Relaxed structures: amorphous Ge42As24Se34

A learned potential made each cell by melting and quenching, and DFT then relaxed it at 0 K.

A cell of the glass, with its volume free (24 As, 42 Ge and 34 Se atoms), relaxed in r2SCAN+rVV10:
100
Lattice="13.7236 0 0 0 13.7236 0 0 0 13.7236" pbc="T T T"
Se 6.938 2.5 0.072
Ge 4.656 1.557 0.565
Ge 2.589 3.164 0.853
Se 12.611 2.557 1.048
Ge 8.303 0.601 1.134
Ge 11.78 12.017 1.114
Se 9.239 5.22 1.244
Se 8.04 9.052 1.207
Se 1.661 13.65 1.173
Ge 5.435 6.142 1.384
Ge 7.128 4.337 1.794
Ge 13.084 0.388 1.931
Se 11.605 7.689 1.85
Ge 6.948 12.222 2.246
Se 4.859 0.021 2.442
Ge 9.278 7.299 2.666
Se 2.267 7.927 2.658
As 9.538 1.987 2.848
Se 10.019 11.656 2.826
Ge 2.117 10.441 3.082
Se 3.339 3.492 3.246
Se 13.499 4.872 3.272
Ge 4.565 7.556 3.292
Se 5.372 9.797 3.737
Se 13.363 10.452 3.726
Ge 7.425 2.937 3.813
Ge 12.548 8.133 3.995
Ge 1.188 3.139 4.143
Ge 9.495 13.616 4.101
As 0.065 0.939 4.274
Ge 5.782 1.153 4.558
Ge 0.879 6.697 4.787
Se 7.329 12.99 4.929
Ge 11.498 4.894 4.953
As 7.684 5.038 5.175
Ge 3.389 10.12 5.251
As 11.971 2.135 5.502
Ge 5.093 7.082 5.645
As 10.561 8.19 5.551
As 2.237 13.43 5.833
As 10.479 10.632 5.913
Ge 3.675 1.798 6.07
Ge 12.982 11.257 6.133
As 10.857 13.722 6.12
Se 1.7 3.485 6.512
As 5.556 4.802 6.474
As 7.127 8.181 6.571
Se 3.193 8.094 6.651
As 9.147 3.949 6.842
Se 12.995 5.625 6.819
Se 4.065 11.884 6.757
Ge 13.602 2.123 7.429
As 7.364 2.295 7.369
Ge 12.09 7.764 7.424
Se 0.087 9.404 7.526
Ge 6.011 10.244 7.632
Ge 8.973 0.491 7.654
As 0.832 13.556 7.827
Ge 6.68 6.324 8.119
As 7.994 11.966 8.11
Se 4.468 1.477 8.33
As 9.79 10.355 8.284
As 8.776 5.32 8.873
Se 2.036 5.535 9.124
Se 12.539 3.179 9.337
Ge 2.533 0.764 9.415
Se 10.261 0.817 9.588
As 11.52 11.638 9.588
Ge 7.583 3.311 9.696
Se 11.372 7.38 9.669
Se 2.502 9.117 9.956
As 6.335 9.741 10.075
Ge 5.564 6.246 10.385
Ge 0.723 4.093 10.485
Ge 7.624 11.828 10.528
Se 5.419 3.873 10.605
Se 6.409 0.161 10.713
Ge 12.025 9.445 10.669
Ge 3.1 6.836 10.817
As 13.514 0.623 11.226
Ge 4.237 10.307 11.187
As 3.061 12.576 11.196
Ge 8.867 1.932 11.371
As 1.819 2.089 11.393
Ge 9.943 11.793 11.534
Ge 0.567 8.992 11.618
Se 7.373 6.938 11.814
Se 10.697 3.591 11.905
Se 0.024 5.273 12.474
Se 10.497 9.663 12.526
Ge 4.912 13.471 12.538
Ge 11.817 1.708 12.736
Ge 1.095 12.785 12.743
As 1.604 7.021 12.834
Se 0.804 10.51 13.445
Se 6.139 11.541 13.439
As 10.279 13.553 13.361
As 4.515 9.727 13.595
Se 3.83 5.145 13.671
Ge 6.377 7.952 13.72

A cell of the glass, with its volume free (24 As, 42 Ge and 34 Se atoms), relaxed in r2SCAN+rVV10:
100
Lattice="13.6889 0 0 0 13.6889 0 0 0 13.6889" pbc="T T T"
Se 0.887 2.59 0.051
Se 4.793 9.344 0.091
As 8.323 7.419 0.233
Ge 12.137 4.053 0.302
Se 8.834 11.12 0.682
Ge 4.819 1.209 0.927
Se 1.033 9.601 0.984
Ge 12.079 12.498 0.961
Ge 10.902 0.966 1.288
Ge 2.871 2.732 1.534
Se 0.632 13.021 1.536
Se 8.59 1.249 1.571
Ge 3.007 5.261 1.748
Se 5.195 6.272 1.927
Se 11.79 7.193 1.851
Ge 6.662 4.364 2.02
Ge 10.63 11.028 2.292
Ge 6.175 12.139 2.398
Ge 8.028 8.302 2.506
Ge 0.24 8.075 2.58
Se 12.013 2.305 2.917
Se 5.589 2.568 3.053
Ge 10.412 8.718 3.08
Se 4.043 12.993 3.074
As 8.766 4.766 3.248
Ge 0.165 0.847 3.272
Se 1.49 6.165 3.42
Ge 6.344 9.878 3.411
Ge 7.971 13.613 3.43
Se 2.088 2.112 3.743
As 4.145 8.899 4.039
Se 9.777 12.199 4.175
As 7.855 6.731 4.439
Ge 3.294 11.191 4.459
Se 13.307 9.202 4.657
Ge 0.91 11.237 5.141
Se 13.145 13.19 5.128
Ge 8.17 3.516 5.291
Se 4.311 5.257 5.263
As 11.464 5.788 5.291
As 9.958 7.712 5.338
As 8.11 1.06 5.661
Se 7.242 10.091 5.678
As 11.686 2.626 6.408
Ge 5.037 9.341 6.372
As 5.76 0.753 6.471
Ge 6.183 4.403 6.539
Se 1.413 3.523 6.551
As 10.01 4.376 6.801
As 3.98 11.568 6.81
As 3.076 5.178 7.341
Ge 12.841 6.349 7.332
As 1.56 7.23 7.26
Ge 1.309 0.537 7.367
As 1.656 11.588 7.488
Ge 9.379 8.804 7.743
Se 10.674 10.895 7.719
Ge 13.187 3.937 7.845
As 5.086 2.665 7.897
As 4.862 7.349 7.855
As 7.063 6.279 7.956
As 6.813 12.878 8.021
As 10.858 1.02 8.162
Ge 0.849 9.554 8.925
As 12.994 13.483 8.865
Se 11.36 7.492 8.958
Ge 8.212 0.787 9.262
Ge 12.057 9.889 9.394
Se 1.706 6.957 9.714
As 5.184 12.116 9.744
Ge 2.224 1.343 9.811
Se 10.496 2.688 9.839
Ge 6.607 2.636 9.856
Ge 12.836 3.041 10.095
Ge 4.032 7.804 10.126
Ge 6.902 5.159 10.178
Se 2.753 3.679 10.39
Se 9.109 5.776 10.943
As 0.046 0.923 10.953
As 7.738 9.474 10.97
Ge 4.057 0.209 11.1
Se 1.443 10.514 11.217
Ge 3.92 10.109 11.259
Se 8.72 13.229 11.272
Ge 6.902 11.733 11.429
Se 12.897 4.99 11.579
As 5.107 6.117 11.624
Ge 11.782 9.806 11.933
Se 5.606 1.762 12.058
Ge 1.458 4.341 12.253
Se 11.979 12.18 12.314
Ge 6.419 8.026 12.491
Ge 0.333 8.547 12.478
Ge 9.437 9.372 12.783
Se 10.959 2.168 12.954
Se 3.468 12.726 13.161
Ge 9.414 5.132 13.297
Se 7.274 3.981 13.449
Se 2.113 6.288 13.439
Ge 5.641 11.696 13.627

A cell of the glass, with its volume free (24 As, 42 Ge and 34 Se atoms), relaxed in r2SCAN+rVV10:
100
Lattice="13.6518 0 0 0 13.6518 0 0 0 13.6518" pbc="T T T"
Se 10.979 3.235 0.142
Se 12.582 6.903 0.085
Ge 13.251 4.318 0.18
As 1.594 8.86 0.558
Se 6.689 11.99 0.567
As 3.832 0.171 0.684
As 9.715 7.107 0.695
Se 10.3 13.021 0.789
Se 7.468 1.861 0.985
Ge 6.955 4.816 0.975
Ge 3.545 7.204 0.97
Se 7.216 7.453 1.292
As 4.184 3.44 1.899
Ge 8.799 11.275 1.968
Se 0.127 12.714 2.041
Ge 6.273 0.157 2.191
Ge 2.662 10.267 2.24
Ge 2.471 12.716 2.4
Ge 9.573 0.981 2.505
Ge 10.524 3.343 2.487
Se 11.538 10.039 2.5
Se 1.658 6.275 2.599
Se 0.488 2.415 2.733
Se 8.757 4.886 2.791
Se 4.831 9.479 2.871
Ge 10.349 7.995 2.977
Ge 2.186 3.991 3.247
Ge 4.798 1.695 3.559
Se 8.127 13.131 3.785
Se 5.458 6.024 3.975
Se 11.953 6.619 4.175
Se 11.304 0.639 4.432
Ge 12.327 3.042 4.366
Se 1.414 9.735 4.365
Ge 13.203 12.797 4.365
As 3.217 0.065 4.586
Ge 4.213 7.937 4.635
Ge 12.619 10.311 4.61
As 6.549 2.816 4.787
Ge 1.785 7.281 4.956
As 9.07 7.914 5.155
Se 4.82 12.053 5.269
As 7.583 9.916 5.364
Se 2.537 3.924 5.569
Ge 11.44 8.303 5.841
Ge 4.962 4.546 5.88
Ge 1 0.405 5.999
Se 9.666 3.741 6.513
Ge 5.626 8.797 6.487
As 6.353 1.684 6.923
Se 10.565 11.544 7.016
As 12.547 1.502 7.326
Se 0.982 11.96 7.33
Se 13.196 5.241 7.36
Se 6.068 6.703 7.488
Ge 8.363 10.7 7.523
Ge 8.722 1.777 7.563
Ge 4.86 12.145 7.681
Ge 10.565 0.1 8.016
Ge 11.481 3.687 8.104
Ge 12.219 7.295 8.06
As 4.322 9.863 8.346
As 7.187 12.716 8.318
As 6.348 3.599 8.629
Se 0.358 8.816 8.584
As 3.727 0.381 8.776
Ge 8.061 6.414 8.844
As 0.348 1.751 9.214
Se 3.034 6.638 9.33
As 8.269 9.013 9.332
Ge 1.464 13.248 9.266
Ge 12.215 10.921 9.735
Se 8.141 2.346 9.841
As 4.251 3.254 10.033
As 10.886 6.884 10.128
Ge 6.058 10.009 10.095
Se 10.665 13.162 10.389
Ge 1.323 7.758 10.575
Ge 10.947 3.724 10.684
Ge 10.366 9.284 10.708
As 6.862 12.25 10.681
Ge 12.175 1.441 10.814
Ge 4.294 5.519 11.033
Ge 4.71 13.56 10.996
Se 13.449 4.285 11.214
As 6.851 6.192 11.23
Ge 12.949 6.611 11.423
Ge 1.098 12.758 11.7
Ge 2.12 9.697 11.91
As 5.195 2.17 12.047
Se 13.382 10.768 12.051
Se 5.11 9.199 12.157
Se 8.255 4.729 12.448
As 3.355 12.184 12.588
Se 13.477 0.859 12.744
Ge 7.184 8.164 12.677
Se 2.767 5.526 12.841
Ge 8.238 0.067 12.985
As 9.35 9.313 13.022
As 3.086 2.338 13.554

A cell of the glass, with its volume free (24 As, 42 Ge and 34 Se atoms), relaxed in r2SCAN+rVV10:
100
Lattice="13.8321 0 0 0 13.8321 0 0 0 13.8321" pbc="T T T"
Se 13.108 10.31 0.081
As 13.21 1.744 0.344
As 2.106 12.013 0.51
As 3.944 7.002 0.642
Se 2.558 8.951 0.891
Se 5.509 2.514 1.402
Ge 11.263 9.209 1.39
Ge 2.156 5.551 1.486
Ge 8.901 11.442 1.57
Ge 6.053 0.185 1.891
As 13.582 5.943 1.951
Ge 7.544 7.752 1.989
Ge 12.768 12.946 2.099
Ge 10.74 2.996 2.39
As 9.111 5.931 2.43
Se 1.974 1.638 2.554
Ge 2.527 13.192 2.618
Se 8.261 13.569 2.697
Ge 5.23 7.256 2.764
Se 11.063 11.248 2.946
As 12.849 8.05 3.007
Se 8.12 9.592 3.392
Ge 4.438 3.131 3.46
Se 11.905 1.011 3.559
Se 8.497 2.667 3.734
Se 2.438 4.535 3.657
As 4.741 12.916 3.697
Ge 11.024 6.622 3.904
Se 4.27 9.074 3.915
Se 0.676 12.465 4.029
As 12.014 4.372 4.145
As 5.613 5.224 4.314
Ge 8.049 4.969 4.368
Ge 0.466 1.23 4.618
Ge 4.834 1.203 5.042
Ge 6.202 9.853 5.181
Ge 10.44 13.26 5.356
As 0.138 7.774 5.882
Ge 9.461 1.689 5.982
Ge 10.643 3.887 6.089
As 10.166 7.468 6.093
Se 12.726 9.806 6.112
As 6.973 1.164 6.467
Se 3.018 1.608 6.511
As 4.626 5.974 6.543
As 8.848 5.47 6.613
Se 6.264 7.775 6.82
Se 12.317 13.622 6.921
Se 9.138 11.674 7.031
As 4.997 11.579 7.159
Ge 12.22 6.726 7.342
Se 2.091 8.474 7.283
Ge 7.087 12.731 7.572
Se 12.374 4.363 7.66
Se 1.538 12.393 7.926
Se 1.95 4.635 8.282
Ge 4.757 9.281 8.389
Ge 6.308 2.236 8.522
As 12.532 10.095 8.52
Ge 5.547 4.611 8.578
Ge 3.97 1.499 8.745
Se 9.767 1.937 8.8
Ge 1.157 10.233 8.797
Se 8.601 9.061 8.919
Ge 3.673 12.808 8.946
Ge 11.175 13.798 9.021
Ge 1.428 6.841 9.292
As 12.424 7.833 9.54
As 9.342 5.363 9.655
Ge 9.727 11.748 9.663
As 3.517 3.789 9.82
Ge 6.538 8.464 10.043
Se 7.427 12.963 9.959
Ge 10.022 7.647 10.181
Ge 7 5.979 10.277
As 12.995 1.005 10.39
Ge 7.871 1.587 10.415
Se 12.802 4.108 10.734
As 4.223 11.335 10.849
Se 3.215 7.576 10.854
Ge 2.226 9.867 11.04
Se 0.126 12.78 11.319
Ge 10.602 4.602 11.635
Ge 11.976 11.151 11.805
Se 3.11 1.106 12.329
Se 6.42 9.421 12.255
Ge 11.606 1.09 12.43
As 10.053 8.299 12.57
Se 9.801 2.621 12.715
Se 7.013 5.545 12.675
Ge 0.958 8.593 12.846
Ge 3.93 12.757 12.844
Se 10.398 12.864 12.768
Ge 13.718 3.904 12.97
Ge 1.102 0.193 13.264
Se 2.233 4.235 13.27
Ge 7.742 7.781 13.303
As 13.14 6.257 13.424
As 10.726 6.151 13.553
Se 6.182 12.918 13.624

A cell of the glass, with its volume free (24 As, 42 Ge and 34 Se atoms), relaxed in r2SCAN+rVV10:
100
Lattice="13.6082 0 0 0 13.6082 0 0 0 13.6082" pbc="T T T"
Ge 7.424 6.022 0.136
Ge 8.657 2.093 0.207
Ge 2.639 5.82 0.192
Ge 9.329 9.319 0.187
As 12.712 2.7 0.516
Ge 4.708 2.894 0.633
Se 12.981 10.562 0.945
Se 4.189 10.955 0.905
Se 2.408 2.064 0.963
Ge 13.427 12.921 0.973
Se 1.807 7.825 1.097
Se 6.277 7.914 1.086
Se 11.256 6.597 1.255
Se 4.4 5.033 1.642
Se 7.996 4.501 1.897
Se 7.416 11.365 2.303
Se 5.783 1.676 2.397
As 9.544 1.478 2.507
As 1.844 12.808 2.456
As 11.596 0.102 2.622
Ge 8.981 9.556 2.634
Ge 9.651 5.979 2.934
Ge 12.27 3.628 2.972
Ge 3.709 9.982 3.054
Se 0.916 4.709 3.256
Ge 2.351 2.788 3.381
Se 4.114 7.698 3.514
Se 1.438 10.641 3.463
Ge 8.385 13.133 3.59
Se 8.183 7.621 3.825
Se 10.876 9.998 3.971
Ge 4.698 2.867 4.203
Ge 1.161 0.808 4.252
As 12.456 1.538 4.401
Ge 10.539 12.282 4.373
Se 11.023 5.143 4.646
Se 4.912 11.031 4.844
As 5.796 4.952 4.879
Se 0.613 7.527 5.361
Se 8.555 2.602 5.545
Ge 7.217 0.599 5.558
Ge 3.022 7.778 5.598
As 4.809 1.082 5.886
Ge 0.214 5.036 5.859
Se 13.349 11.958 5.911
As 1.871 13.057 6.165
Ge 4.067 5.713 6.444
Ge 11.333 13.295 6.549
As 3.59 9.997 6.598
Se 7.831 9.263 6.725
Ge 6.912 3.815 6.776
Se 2.341 4.094 6.754
Ge 0.08 9.243 7.221
Ge 11.009 8.725 7.378
Ge 5.579 8.751 7.46
Se 7.831 13.141 7.591
Se 13.096 1.866 7.838
As 7.712 5.909 7.794
As 5.163 2.449 7.87
Se 10.539 11.163 7.926
As 1.529 0.658 8.297
As 5.388 6.494 8.435
Se 12.768 5.415 8.577
As 6.986 10.201 8.805
Se 1.722 8.369 8.89
Se 4.332 12.626 9.032
Ge 6.228 0.545 9.09
As 0.947 11.966 9.199
Se 8.983 2.881 9.594
Ge 12.127 11.73 9.646
Ge 13.162 3.28 9.78
Ge 0.965 6.377 9.826
Ge 10.275 8.439 9.826
Se 2.914 4.898 10.029
Ge 8.333 5.18 10.093
As 7.814 8.458 10.352
Ge 10.998 2.599 10.853
As 10.579 6.167 10.905
Ge 3.441 0.188 11.003
As 12.063 9.712 11.029
As 11.539 0.135 11.129
Se 8.531 12.04 11.136
Ge 1.664 2.634 11.155
Se 3.933 8.643 11.338
Ge 7.002 0.944 11.575
As 1.574 12.208 11.565
Ge 6.346 5.101 11.724
Ge 4.068 6.227 11.784
As 5.312 2.908 11.881
Se 0.088 6.592 12.009
Ge 7.651 10.066 12.189
Ge 0.116 0.551 12.332
Ge 1.263 8.872 12.509
Se 5.168 13.276 12.652
As 10.009 12.933 12.861
Ge 11.165 10.716 13.034
As 10.632 3.487 13.084
As 9.682 6.982 13.113
Ge 5.413 9.46 13.102
Ge 1.117 3.914 13.258

A cell of the glass, with its volume free (24 As, 42 Ge and 34 Se atoms), relaxed in r2SCAN+rVV10:
100
Lattice="13.6208 0 0 0 13.6208 0 0 0 13.6208" pbc="T T T"
Se 9.861 9.161 0.077
Se 2.954 12.122 0.241
Se 10.157 12.793 0.177
Se 5.345 1.298 0.258
As 2.768 7.963 0.332
Se 6.347 4.922 0.504
As 11.52 5.066 0.582
Ge 10.968 2.64 0.678
Se 2.899 4.606 1.007
Ge 5.331 12.58 0.995
Ge 2.664 2.176 1.391
As 6.393 8.812 1.425
Ge 7.78 6.667 1.514
Ge 2.202 10.078 1.455
Ge 10.266 7.282 1.628
Se 13.513 10.45 1.565
Ge 12.439 0.883 1.695
Se 8.943 2.85 1.867
Ge 4.68 5.041 2.6
As 0.332 2.62 2.746
Ge 12.738 4.783 2.698
Se 0.557 6.681 2.765
Ge 12.498 8.517 2.867
As 4.856 7.978 3.167
Se 8.125 13.13 3.349
Ge 4.73 12.054 3.532
Ge 11.238 12.804 3.504
Ge 3.387 9.954 3.551
Se 5.687 2.252 3.687
As 8.506 9.456 3.726
Se 7.61 5.838 3.77
Ge 9.769 2.754 4.117
Se 2.865 13.422 4.273
Ge 9.582 7.245 4.457
Ge 7.721 1.444 4.732
As 11.152 4.814 4.656
Ge 6.446 8.917 4.823
Ge 9.308 11.554 4.95
Se 13.448 12.112 4.944
Se 11.071 1.022 5.141
Ge 0.36 2.312 5.227
Ge 4.03 1.627 5.263
Se 12.999 8.376 5.353
Ge 5.847 11.195 5.582
Se 2.551 3.388 5.694
Ge 2.339 9.402 5.83
Se 2.998 6.972 5.888
Se 12.814 4.185 6.227
Ge 12.692 10.414 6.481
Ge 0.344 0.193 6.723
Ge 8.715 6.389 6.726
Ge 7.221 0.504 6.988
As 7.73 11.768 6.969
Se 6.646 7.863 7.115
As 7.804 4.08 7.169
Se 4.232 10.576 7.205
Se 4.905 1.031 7.432
Se 10.595 10.036 7.584
Ge 2.505 12.62 7.721
Ge 4.404 6.86 7.753
As 9.888 3.188 8.137
Se 10.577 6.768 8.192
Se 0.831 10.482 8.159
Se 12.007 13.443 8.239
As 4.121 4.569 8.803
Ge 8.433 1.415 8.992
Se 0.614 6.144 8.978
Ge 6.513 4.417 9.246
Se 3.744 8.409 9.437
Ge 10.101 11.012 9.743
Ge 13.336 12.053 9.697
Se 13.262 2.506 9.754
Ge 10.463 5.004 9.77
As 1.868 13.121 10.222
Se 8.323 9.516 10.278
As 9.495 13.299 10.429
Ge 1.997 2.116 10.483
Ge 12.867 4.739 10.471
As 7.072 6.465 10.462
Ge 2.223 6.937 10.528
As 12.12 8.411 10.597
Se 6.971 2.491 10.663
Se 5.527 12.381 10.946
As 3.519 4.941 11.204
As 11.948 10.807 11.347
Ge 3.211 11.235 11.417
Ge 4.751 1.154 11.49
Ge 9.84 8.121 11.55
As 9.059 5.762 11.703
Ge 11.449 0.345 11.993
Se 10.351 2.495 12.024
As 1.453 8.718 12.026
Ge 5.406 6.222 12.262
As 8.202 13.514 12.645
As 13.54 5.382 12.785
As 12.971 7.8 12.844
As 6.819 11.474 12.805
Se 1.15 2.15 12.922
As 4.967 8.547 12.987
Ge 0.089 13.548 13.221
